Relaxed structures from a DFT study of Cl at the coincidence interface of Ir(111) with Ti(0001)

They can include metastable forms and reference structures, such as a clean host or a free molecule. Learned potentials proposed many of the starting structures, and made any amorphous part.

A periodic cell (ClIr95Ti52), relaxed in r2SCAN with the first 29 atoms held:
148
Lattice="10.8748 0 0 -5.4374 9.4178 0 -5.4374 3.1393 22.3239" pbc="T T T"
Ti -0.002 6.284 19.04
Ti -1.006 3.312 19.089
Ti 2.098 4.224 19.104
Ti -5.723 4.814 19.077
Ti -2.835 5.494 19.104
Ti 3.073 6.9 19.089
Ti -4.778 7.693 19.085
Ti -2.073 8.639 19.089
Ti 0.731 9.132 19.104
Ti -7.268 9.715 19.085
Ti -4.272 10.86 19.085
Ti -1.306 11.481 19.077
Ti -9.289 11.973 19.077
Ir 2.733 3.051 21.202
Ir 5.435 3.144 21.175
Ir -2.685 3.217 21.197
Ir 0.084 3.154 21.236
Ir -4.169 5.532 21.202
Ir -1.327 5.504 21.198
Ir 1.336 5.526 21.198
Ir 3.996 5.493 21.197
Ir -2.755 7.774 21.236
Ir -0.015 7.821 21.198
Ir 2.666 7.923 21.236
Ir -1.316 10.141 21.197
Ir 1.43 10.268 21.202
Ir -5.53 7.881 21.323
Ir -4.059 10.115 21.323
Ir -6.73 10.272 21.323
Ir -0.017 1.56 1.167
Ir 2.704 1.577 1.167
Ir 5.462 1.571 1.17
Ir 8.161 1.552 1.172
Ir -1.399 3.916 1.196
Ir 1.32 3.911 1.191
Ir 4.067 3.907 1.167
Ir 6.788 3.943 1.17
Ir 2.748 6.25 1.193
Ir -2.703 6.324 1.202
Ir 0.003 6.284 1.226
Ir 5.449 6.293 1.178
Ir 1.395 8.609 1.195
Ir 4.097 8.629 1.173
Ir -4.075 8.656 1.168
Ir -1.345 8.678 1.194
Ir 1.362 0.801 3.395
Ir 4.087 0.801 3.395
Ir 6.803 0.777 3.398
Ir 9.514 0.78 3.391
Ir -0.025 3.138 3.382
Ir 2.731 3.146 3.381
Ir 5.447 3.139 3.396
Ir 8.143 3.133 3.393
Ir -1.378 5.507 3.387
Ir 1.366 5.488 3.391
Ir 4.109 5.495 3.374
Ir 6.804 5.503 3.397
Ir 2.737 7.839 3.393
Ir -2.713 7.88 3.392
Ir 0.013 7.858 3.401
Ir 5.456 7.861 3.389
Ir 1.366 2.384 5.53
Ir -1.353 2.368 5.612
Ir 4.087 2.356 5.614
Ir 6.807 2.355 5.612
Ir -2.728 4.72 5.604
Ir -0.029 4.737 5.562
Ir 2.758 4.729 5.559
Ir 5.445 4.713 5.604
Ir 1.379 7.042 5.613
Ir -4.079 7.073 5.612
Ir -1.354 7.067 5.601
Ir 4.088 7.058 5.602
Ir -5.422 9.416 5.606
Ir -2.709 9.415 5.613
Ir 0.025 9.42 5.607
Ir 2.739 9.42 5.607
Cl 1.366 3.262 7.721
Ir 5.483 1.552 7.84
Ir 8.142 1.566 7.832
Ir -1.448 3.943 7.82
Ir 4.168 3.898 7.819
Ir 6.788 3.913 7.84
Ir 2.725 6.211 7.783
Ir -2.725 6.3 7.811
Ir 0.002 6.265 7.757
Ir 5.432 6.253 7.831
Ir -4.053 8.633 7.838
Ir -1.309 8.63 7.806
Ir 1.409 8.609 7.813
Ir 4.099 8.595 7.826
Ir -0.125 1.503 7.897
Ir 2.868 1.491 7.903
Ir 1.306 5.269 9.867
Ir -1.34 5.522 9.993
Ir 0.122 7.757 10.031
Ir -2.758 3.204 10.132
Ir 3.987 5.38 10.092
Ir -4.117 5.528 10.147
Ir 2.782 7.744 10.067
Ir -5.418 7.839 10.121
Ir -2.668 7.868 10.097
Ir 1.44 10.18 10.147
Ir 5.426 3.108 10.18
Ir -6.788 10.105 10.156
Ir -1.25 10.104 10.16
Ir -4.106 10.155 10.163
Ir 2.699 3.016 10.308
Ir -0.151 3.071 10.298
Ti 1.74 5.979 12.074
Ti -2.155 2.022 12.241
Ti 4.648 6.551 12.209
Ti -0.686 7.99 12.247
Ti 2.306 8.75 12.23
Ti 0.977 2.93 12.348
Ti 3.844 3.734 12.323
Ti -4.165 4.216 12.271
Ti -1.252 4.814 12.271
Ti -3.423 7.077 12.25
Ti -5.462 9.42 12.296
Ti -2.601 10.188 12.259
Ti 0.264 10.878 12.273
Ti 0.019 6.252 14.431
Ti -3.79 2.602 14.514
Ti 2.068 4.198 14.516
Ti 5.077 4.872 14.534
Ti -2.902 5.55 14.516
Ti 2.937 6.989 14.495
Ti -2.165 8.474 14.544
Ti 0.764 9.153 14.508
Ti -1.335 11.367 14.531
Ti -0.905 3.292 14.567
Ti -5.022 7.735 14.556
Ti -7.15 9.841 14.555
Ti -4.226 10.614 14.594
Ti 0.842 2.973 16.797
Ti 3.745 3.679 16.833
Ti -4.131 4.317 16.835
Ti -1.23 5.054 16.775
Ti 1.668 5.842 16.773
Ti -6.263 6.56 16.825
Ti -3.322 7.201 16.803
Ti -0.474 7.94 16.769
Ti 2.434 8.656 16.793
Ti -2.562 10.15 16.841
Ti 0.359 10.838 16.833
Ti -7.54 11.53 16.836
Ti -5.458 9.415 16.876

A periodic cell (ClIr95Ti52), relaxed in r2SCAN with the first 29 atoms held:
148
Lattice="10.8748 0 0 -5.4374 9.4178 0 -5.4374 3.1393 22.3239" pbc="T T T"
Ti -0.002 6.284 19.04
Ti -1.006 3.312 19.089
Ti 2.098 4.224 19.104
Ti -5.723 4.814 19.077
Ti -2.835 5.494 19.104
Ti 3.073 6.9 19.089
Ti -4.778 7.693 19.085
Ti -2.073 8.639 19.089
Ti 0.731 9.132 19.104
Ti -7.268 9.715 19.085
Ti -4.272 10.86 19.085
Ti -1.306 11.481 19.077
Ti -9.289 11.973 19.077
Ir 2.733 3.051 21.202
Ir 5.435 3.144 21.175
Ir -2.685 3.217 21.197
Ir 0.084 3.154 21.236
Ir -4.169 5.532 21.202
Ir -1.327 5.504 21.198
Ir 1.336 5.526 21.198
Ir 3.996 5.493 21.197
Ir -2.755 7.774 21.236
Ir -0.015 7.821 21.198
Ir 2.666 7.923 21.236
Ir -1.316 10.141 21.197
Ir 1.43 10.268 21.202
Ir -5.53 7.881 21.323
Ir -4.059 10.115 21.323
Ir -6.73 10.272 21.323
Ir -0.021 1.564 1.165
Ir 2.698 1.583 1.17
Ir 5.456 1.575 1.172
Ir 8.155 1.556 1.171
Ir -1.403 3.92 1.199
Ir 1.316 3.916 1.198
Ir 4.065 3.91 1.173
Ir 6.783 3.948 1.171
Ir -2.713 6.327 1.198
Ir -0.002 6.285 1.229
Ir 2.746 6.253 1.199
Ir 5.45 6.295 1.17
Ir 1.389 8.611 1.198
Ir 4.094 8.628 1.166
Ir -4.081 8.66 1.167
Ir -1.35 8.679 1.199
Ir 1.351 0.797 3.377
Ir 4.078 0.808 3.395
Ir 6.795 0.788 3.399
Ir 9.51 0.781 3.377
Ir -0.021 3.133 3.396
Ir 2.714 3.144 3.398
Ir 5.434 3.144 3.397
Ir 8.137 3.139 3.396
Ir -1.373 5.499 3.396
Ir 1.363 5.489 3.395
Ir 4.09 5.489 3.396
Ir 6.796 5.5 3.399
Ir 2.735 7.842 3.397
Ir -2.721 7.876 3.397
Ir 0.004 7.863 3.395
Ir 5.444 7.855 3.377
Ir -1.37 2.35 5.6
Ir 1.362 2.337 5.606
Ir 4.085 2.354 5.618
Ir 6.794 2.372 5.618
Ir -0.006 4.63 5.583
Ir -2.737 4.724 5.622
Ir 2.715 4.696 5.621
Ir 5.426 4.708 5.618
Ir -4.103 7.074 5.605
Ir -1.432 7.115 5.585
Ir 1.432 7.107 5.583
Ir 4.089 7.068 5.602
Ir -5.44 9.423 5.6
Ir -2.728 9.435 5.601
Ir 0.014 9.432 5.621
Ir 2.733 9.44 5.606
Cl -0.004 6.285 7.287
Ir -0.023 1.573 7.835
Ir 2.738 1.558 7.84
Ir 5.46 1.591 7.85
Ir 8.159 1.6 7.84
Ir 1.402 3.824 7.83
Ir -1.435 3.889 7.82
Ir 4.077 3.9 7.85
Ir 6.768 3.942 7.848
Ir 2.786 6.239 7.819
Ir -2.834 6.297 7.831
Ir 5.41 6.274 7.841
Ir 4.087 8.62 7.834
Ir -4.072 8.658 7.834
Ir -1.362 8.722 7.819
Ir 1.424 8.729 7.829
Ir 1.262 5.48 9.95
Ir 0.057 7.784 9.946
Ir -1.334 5.587 9.95
Ir -2.74 3.23 10.145
Ir -0.066 3.16 10.076
Ir 4.009 5.44 10.145
Ir 2.731 7.79 10.074
Ir -5.437 7.886 10.146
Ir -2.676 7.9 10.075
Ir -6.773 10.187 10.146
Ir -4.112 10.196 10.146
Ir -1.278 10.182 10.145
Ir 2.684 3.064 10.16
Ir 5.436 3.144 10.175
Ir -4.137 5.566 10.161
Ir 1.443 10.22 10.159
Ti -2.11 2.052 12.241
Ti -1.248 4.84 12.184
Ti 1.878 5.914 12.182
Ti 4.722 6.565 12.242
Ti -0.618 8.085 12.182
Ti -2.604 10.226 12.242
Ti 0.97 2.964 12.259
Ti 3.854 3.714 12.275
Ti -4.145 4.228 12.277
Ti -3.355 7.099 12.258
Ti 2.395 8.779 12.259
Ti -5.432 9.421 12.296
Ti 0.299 10.897 12.277
Ti 0.004 6.279 14.406
Ti -3.758 2.605 14.52
Ti -0.858 3.332 14.524
Ti 2.084 4.153 14.501
Ti 5.066 4.861 14.52
Ti -2.88 5.543 14.501
Ti 2.986 7.01 14.524
Ti -2.122 8.499 14.523
Ti 0.803 9.145 14.502
Ti -1.3 11.376 14.521
Ti -4.975 7.745 14.561
Ti -7.116 9.86 14.56
Ti -4.214 10.657 14.562
Ti 0.846 2.971 16.8
Ti 3.757 3.684 16.83
Ti -4.129 4.325 16.83
Ti -1.213 5.058 16.765
Ti 1.664 5.845 16.764
Ti -6.239 6.556 16.829
Ti -3.294 7.207 16.799
Ti -0.456 7.943 16.763
Ti 2.446 8.673 16.799
Ti -2.556 10.16 16.829
Ti 0.37 10.837 16.83
Ti -7.52 11.55 16.83
Ti -5.44 9.422 16.872

A periodic cell (ClIr95Ti52), relaxed in r2SCAN with the first 29 atoms held:
148
Lattice="10.8748 0 0 -5.4374 9.4178 0 -5.4374 3.1393 22.3239" pbc="T T T"
Ti -0.002 6.284 19.04
Ti -1.006 3.312 19.089
Ti 2.098 4.224 19.104
Ti -5.723 4.814 19.077
Ti -2.835 5.494 19.104
Ti 3.073 6.9 19.089
Ti -4.778 7.693 19.085
Ti -2.073 8.639 19.089
Ti 0.731 9.132 19.104
Ti -7.268 9.715 19.085
Ti -4.272 10.86 19.085
Ti -1.306 11.481 19.077
Ti -9.289 11.973 19.077
Ir 2.733 3.051 21.202
Ir 5.435 3.144 21.175
Ir -2.685 3.217 21.197
Ir 0.084 3.154 21.236
Ir -4.169 5.532 21.202
Ir -1.327 5.504 21.198
Ir 1.336 5.526 21.198
Ir 3.996 5.493 21.197
Ir -2.755 7.774 21.236
Ir -0.015 7.821 21.198
Ir 2.666 7.923 21.236
Ir -1.316 10.141 21.197
Ir 1.43 10.268 21.202
Ir -5.53 7.881 21.323
Ir -4.059 10.115 21.323
Ir -6.73 10.272 21.323
Ir -0.01 1.575 1.17
Ir 2.709 1.59 1.167
Ir 5.466 1.582 1.166
Ir 8.167 1.565 1.169
Ir -1.395 3.929 1.194
Ir 1.326 3.924 1.194
Ir 4.074 3.919 1.168
Ir 6.793 3.956 1.166
Ir -2.703 6.333 1.193
Ir 0.008 6.293 1.229
Ir 2.755 6.261 1.195
Ir 5.459 6.304 1.169
Ir 1.402 8.618 1.192
Ir 4.104 8.638 1.172
Ir -4.068 8.668 1.183
Ir -1.336 8.686 1.195
Ir 1.373 0.815 3.383
Ir 4.097 0.818 3.387
Ir 6.812 0.8 3.39
Ir 9.524 0.8 3.384
Ir -0.004 3.155 3.389
Ir 2.73 3.161 3.391
Ir 5.452 3.158 3.393
Ir 8.155 3.152 3.391
Ir -1.352 5.512 3.4
Ir 1.377 5.505 3.407
Ir 4.104 5.502 3.389
Ir 6.813 5.514 3.389
Ir -2.696 7.884 3.391
Ir 0.023 7.872 3.397
Ir 2.746 7.855 3.389
Ir 5.459 7.865 3.385
Ir -1.34 2.389 5.604
Ir 1.376 2.363 5.589
Ir 4.093 2.368 5.607
Ir 6.818 2.382 5.611
Ir -2.712 4.745 5.603
Ir 0.017 4.735 5.608
Ir 2.733 4.719 5.612
Ir 5.445 4.727 5.611
Ir -4.067 7.093 5.593
Ir -1.346 7.097 5.585
Ir 1.391 7.083 5.603
Ir 4.108 7.091 5.583
Ir -5.414 9.447 5.588
Ir -2.698 9.44 5.594
Ir 0.037 9.444 5.603
Ir 2.756 9.446 5.599
Ir 0.008 1.61 7.816
Ir 2.751 1.582 7.813
Ir 5.476 1.598 7.834
Ir 8.182 1.613 7.83
Ir 4.096 3.918 7.814
Ir -1.367 3.986 7.8
Ir 6.808 3.956 7.832
Ir -2.712 6.337 7.799
Ir 0.056 6.309 7.825
Ir 2.74 6.261 7.828
Ir 5.459 6.288 7.811
Ir -4.042 8.674 7.814
Ir -1.298 8.671 7.793
Ir 1.428 8.669 7.791
Ir 4.127 8.657 7.809
Ir 1.361 3.961 7.854
Ir -0.042 3.204 10.012
Ir 4.06 5.45 10.039
Ir -1.34 5.622 10.016
Ir 2.841 7.818 10.029
Ir 0.15 7.882 9.994
Ir 2.692 3.106 10.08
Ir -2.708 3.26 10.133
Ti 1.389 5.503 10.075
Ir -4.081 5.572 10.147
Ir -5.385 7.888 10.106
Ir -2.658 7.941 10.059
Ir -4.086 10.227 10.104
Ir 1.463 10.243 10.123
Ir 5.457 3.149 10.154
Ir -6.731 10.219 10.158
Ir -1.269 10.195 10.151
Ti 2.113 8.659 12.145
Ti -2.256 1.943 12.216
Ti 0.763 2.692 12.226
Ti 3.806 3.7 12.167
Ti -1.369 4.699 12.194
Ti 4.623 6.508 12.177
Ti -3.418 7.048 12.221
Ti -0.774 8.027 12.184
Ti -2.677 10.19 12.229
Ti -4.221 4.202 12.281
Ti -5.548 9.285 12.289
Ti 0.213 10.857 12.266
Cl 1.027 5.162 12.728
Ti -3.819 2.552 14.51
Ti -1.025 3.161 14.546
Ti 4.961 4.787 14.513
Ti -2.928 5.518 14.495
Ti 2.937 6.98 14.544
Ti -5.039 7.634 14.546
Ti -2.195 8.467 14.522
Ti 0.699 9.112 14.499
Ti -7.249 9.762 14.518
Ti -1.369 11.376 14.507
Ti 2.139 4.04 14.628
Ti -0.092 6.375 14.573
Ti -4.317 10.569 14.553
Ti -1.257 5.013 16.745
Ti 1.672 5.827 16.745
Ti 0.808 2.943 16.787
Ti -4.15 4.312 16.82
Ti -6.279 6.523 16.823
Ti -3.313 7.189 16.794
Ti -0.524 7.986 16.805
Ti 2.397 8.624 16.778
Ti -2.597 10.162 16.819
Ti 0.34 10.826 16.834
Ti -7.566 11.488 16.836
Ti 3.77 3.641 16.858
Ti -5.486 9.388 16.852

A slab (ClIr96Ti52, net moment 12.9 μB), relaxed in r2SCAN with the first 29 atoms held:
149
Lattice="10.8748 0 0 -5.4374 9.4178 0 0 0 33.02" pbc="T T F"
Ti -0.003 6.283 13.247
Ti 9.043 0.296 13.292
Ti 1.164 1.442 13.292
Ti 4.13 2.063 13.284
Ti 7.022 2.554 13.284
Ti -1.007 3.311 13.296
Ti 2.098 4.223 13.311
Ti 5.151 4.813 13.284
Ti -2.836 5.494 13.311
Ti 3.072 6.899 13.296
Ti 6.096 7.692 13.292
Ti -2.074 8.638 13.296
Ti 0.731 9.131 13.311
Ir 4.12 0.722 15.404
Ir 6.867 0.849 15.409
Ir 2.732 3.05 15.409
Ir 5.435 3.143 15.382
Ir 0.083 3.153 15.443
Ir 8.189 3.216 15.404
Ir -1.328 5.503 15.405
Ir 1.335 5.525 15.405
Ir 3.995 5.492 15.404
Ir 6.705 5.531 15.409
Ir -2.756 7.773 15.443
Ir -0.016 7.82 15.405
Ir 2.665 7.922 15.443
Ir 1.378 0.697 15.53
Ir 9.582 0.853 15.53
Ir 5.344 7.88 15.53
Cl 1.252 7.492 4.676
Ti 1.676 5.757 6.428
Ti -0.464 7.998 6.428
Ti 2.548 8.717 6.431
Ti 10.849 0.011 6.523
Ti 2.907 0.719 6.542
Ti 8.775 2.116 6.543
Ti 0.841 2.918 6.513
Ti 3.734 3.656 6.541
Ti 6.696 4.337 6.527
Ti -3.314 7.276 6.51
Ti 5.824 1.532 6.603
Ti -1.322 5.021 6.572
Ti 4.7 6.504 6.607
Ti 0.011 6.305 8.608
Ti 2.906 6.997 8.621
Ti 0.863 9.144 8.618
Ti 9.182 0.419 8.696
Ti 1.213 1.227 8.678
Ti 4.115 1.951 8.704
Ti 7.162 2.69 8.71
Ti -0.841 3.341 8.681
Ti 2.056 4.143 8.672
Ti 5.035 4.769 8.71
Ti -2.993 5.609 8.679
Ti 5.924 7.799 8.702
Ti -2.045 8.457 8.675
Ti 2.865 0.74 11.04
Ti 5.811 1.417 11.033
Ti 8.791 2.118 11.047
Ti 0.844 2.972 11.015
Ti -1.242 5.045 10.981
Ti 1.687 5.838 10.986
Ti 4.636 6.56 11.021
Ti -3.283 7.213 11.023
Ti -0.446 7.976 10.988
Ti 2.438 8.657 11
Ti -0.004 0.013 11.079
Ti 3.749 3.676 11.055
Ti 6.74 4.331 11.059
Ir 5.451 0.017 17.704
Ir 8.162 0.047 17.727
Ir 1.389 2.33 17.727
Ir 4.092 2.347 17.708
Ir -1.35 2.398 17.729
Ir 6.794 2.379 17.708
Ir 0.018 4.713 17.701
Ir 2.72 4.693 17.704
Ir 5.416 4.703 17.708
Ir 8.134 4.72 17.704
Ir -1.373 7.05 17.701
Ir 1.347 7.086 17.701
Ir 4.036 7.058 17.729
Ir 6.753 7.053 17.727
Ir -2.693 9.392 17.729
Ir -0.002 0.004 17.76
Ir 0.003 1.577 19.936
Ir 2.73 1.559 19.926
Ir 5.445 1.571 19.921
Ir 8.161 1.591 19.927
Ir -1.359 3.943 19.923
Ir 1.358 3.921 19.924
Ir 4.071 3.921 19.92
Ir 6.792 3.936 19.921
Ir -2.726 6.285 19.924
Ir -0.002 6.282 19.921
Ir 2.703 6.276 19.923
Ir 5.417 6.279 19.927
Ir -4.078 8.631 19.936
Ir -1.348 8.628 19.923
Ir 1.364 8.64 19.924
Ir 4.071 8.638 19.936
Ir 4.079 0.788 22.147
Ir 6.795 0.788 22.147
Ir 2.716 3.142 22.148
Ir 5.435 3.142 22.142
Ir 8.152 3.145 22.147
Ir 4.075 5.494 22.147
Ir 6.795 5.497 22.148
Ir 1.36 0.787 22.152
Ir 9.512 0.79 22.152
Ir -0.002 3.146 22.151
Ir -1.361 5.497 22.151
Ir 1.357 5.497 22.151
Ir -2.717 7.849 22.152
Ir 2.714 7.849 22.152
Ir 5.434 7.849 22.152
Ir -0.002 7.85 22.151
Ir -0.002 0.003 24.358
Ir 2.719 0.002 24.358
Ir 5.437 0.003 24.359
Ir 8.154 0.004 24.359
Ir -1.362 2.36 24.358
Ir 1.358 2.357 24.359
Ir 4.077 2.356 24.357
Ir 6.795 2.359 24.357
Ir -2.722 4.713 24.359
Ir -0.002 4.713 24.361
Ir 2.716 4.71 24.359
Ir 5.434 4.711 24.357
Ir -1.36 7.066 24.361
Ir 1.357 7.065 24.361
Ir 4.074 7.065 24.358
Ir 6.794 7.066 24.359
Ir -0.001 1.572 26.53
Ir 2.718 1.571 26.529
Ir 5.438 1.572 26.529
Ir 8.156 1.572 26.529
Ir -1.363 3.927 26.531
Ir 1.356 3.925 26.531
Ir 4.076 3.925 26.529
Ir 6.794 3.928 26.529
Ir -2.72 6.284 26.532
Ir -0.001 6.281 26.532
Ir 2.718 6.279 26.531
Ir 5.435 6.282 26.529
Ir -4.079 8.636 26.529
Ir -1.359 8.637 26.531
Ir 1.361 8.635 26.532
Ir 4.077 8.635 26.53

A slab (ClIr96Ti52, net moment 13.4 μB), relaxed in r2SCAN with the first 29 atoms held:
149
Lattice="10.8748 0 0 -5.4374 9.4178 0 0 0 33.02" pbc="T T F"
Ti -0.003 6.283 13.247
Ti 9.043 0.296 13.292
Ti 1.164 1.442 13.292
Ti 4.13 2.063 13.284
Ti 7.022 2.554 13.284
Ti -1.007 3.311 13.296
Ti 2.098 4.223 13.311
Ti 5.151 4.813 13.284
Ti -2.836 5.494 13.311
Ti 3.072 6.899 13.296
Ti 6.096 7.692 13.292
Ti -2.074 8.638 13.296
Ti 0.731 9.131 13.311
Ir 4.12 0.722 15.404
Ir 6.867 0.849 15.409
Ir 2.732 3.05 15.409
Ir 5.435 3.143 15.382
Ir 0.083 3.153 15.443
Ir 8.189 3.216 15.404
Ir -1.328 5.503 15.405
Ir 1.335 5.525 15.405
Ir 3.995 5.492 15.404
Ir 6.705 5.531 15.409
Ir -2.756 7.773 15.443
Ir -0.016 7.82 15.405
Ir 2.665 7.922 15.443
Ir 1.378 0.697 15.53
Ir 9.582 0.853 15.53
Ir 5.344 7.88 15.53
Cl 0 6.283 4.588
Ti -1.233 5.055 6.407
Ti 1.679 5.831 6.408
Ti -0.449 7.964 6.409
Ti -0.003 0.005 6.502
Ti 2.946 0.743 6.515
Ti 5.808 1.444 6.542
Ti 8.761 2.189 6.515
Ti 3.78 3.67 6.541
Ti 6.721 4.317 6.54
Ti 4.601 6.5 6.515
Ti 0.826 2.841 6.623
Ti -3.396 7.292 6.623
Ti 2.568 8.72 6.62
Ti -0.002 6.282 8.609
Ti 9.263 0.547 8.702
Ti 1.272 1.125 8.702
Ti 4.13 1.973 8.689
Ti 7.102 2.601 8.688
Ti -0.905 3.419 8.677
Ti 2.082 4.161 8.657
Ti 5.075 4.859 8.689
Ti -2.88 5.542 8.657
Ti 2.931 6.934 8.677
Ti 5.769 7.759 8.702
Ti -2.03 8.499 8.678
Ti 0.798 9.146 8.657
Ti 2.884 0.748 11.049
Ti 5.804 1.418 11.046
Ti 8.786 2.132 11.049
Ti 0.84 2.964 10.989
Ti 3.757 3.687 11.046
Ti 6.746 4.326 11.047
Ti -1.235 5.057 10.99
Ti 1.676 5.829 10.99
Ti 4.635 6.551 11.05
Ti -3.299 7.213 10.99
Ti -0.448 7.964 10.99
Ti 2.451 8.671 10.991
Ti -0.003 0.004 11.087
Ir 5.451 0.017 17.704
Ir 8.162 0.047 17.727
Ir 1.389 2.331 17.727
Ir 4.093 2.348 17.708
Ir -1.35 2.399 17.729
Ir 6.795 2.379 17.708
Ir 0.018 4.713 17.701
Ir 2.72 4.694 17.704
Ir 5.417 4.704 17.707
Ir 8.135 4.721 17.704
Ir -1.373 7.05 17.701
Ir 1.347 7.086 17.701
Ir 4.036 7.058 17.729
Ir 6.754 7.054 17.727
Ir -2.692 9.392 17.729
Ir -0.002 0.004 17.76
Ir 0.003 1.578 19.936
Ir 2.73 1.56 19.926
Ir 5.445 1.572 19.921
Ir 8.161 1.592 19.927
Ir -1.359 3.944 19.923
Ir 1.359 3.922 19.923
Ir 4.071 3.921 19.92
Ir 6.792 3.937 19.921
Ir -2.726 6.286 19.924
Ir -0.001 6.283 19.921
Ir 2.703 6.276 19.923
Ir 5.418 6.28 19.927
Ir -4.077 8.632 19.935
Ir -1.348 8.629 19.923
Ir 1.365 8.641 19.924
Ir 4.071 8.639 19.936
Ir 4.079 0.789 22.147
Ir 6.796 0.789 22.147
Ir 2.717 3.143 22.148
Ir 5.436 3.143 22.142
Ir 8.153 3.146 22.147
Ir 4.075 5.495 22.147
Ir 6.795 5.498 22.148
Ir 1.361 0.788 22.151
Ir 9.513 0.791 22.152
Ir -0.001 3.147 22.151
Ir -1.36 5.498 22.151
Ir 1.357 5.498 22.151
Ir 5.435 7.85 22.152
Ir -2.717 7.85 22.152
Ir -0.001 7.851 22.151
Ir 2.714 7.85 22.152
Ir -0.002 0.005 24.358
Ir 2.72 0.003 24.358
Ir 5.438 0.004 24.359
Ir 8.154 0.005 24.359
Ir -1.361 2.361 24.358
Ir 1.359 2.358 24.359
Ir 4.078 2.357 24.357
Ir 6.795 2.36 24.357
Ir -2.721 4.715 24.359
Ir -0.002 4.714 24.361
Ir 2.717 4.711 24.359
Ir 5.434 4.712 24.357
Ir -4.08 7.067 24.359
Ir -1.359 7.067 24.361
Ir 1.358 7.066 24.361
Ir 4.075 7.066 24.358
Ir -0.001 1.574 26.53
Ir 2.718 1.573 26.529
Ir 5.439 1.574 26.529
Ir 8.156 1.574 26.529
Ir -1.362 3.929 26.531
Ir 1.357 3.927 26.531
Ir 4.077 3.926 26.529
Ir 6.795 3.93 26.529
Ir -2.72 6.285 26.532
Ir -0.001 6.283 26.532
Ir 2.719 6.28 26.531
Ir 5.436 6.283 26.529
Ir -4.079 8.637 26.529
Ir -1.359 8.639 26.531
Ir 1.361 8.636 26.532
Ir 4.077 8.636 26.53
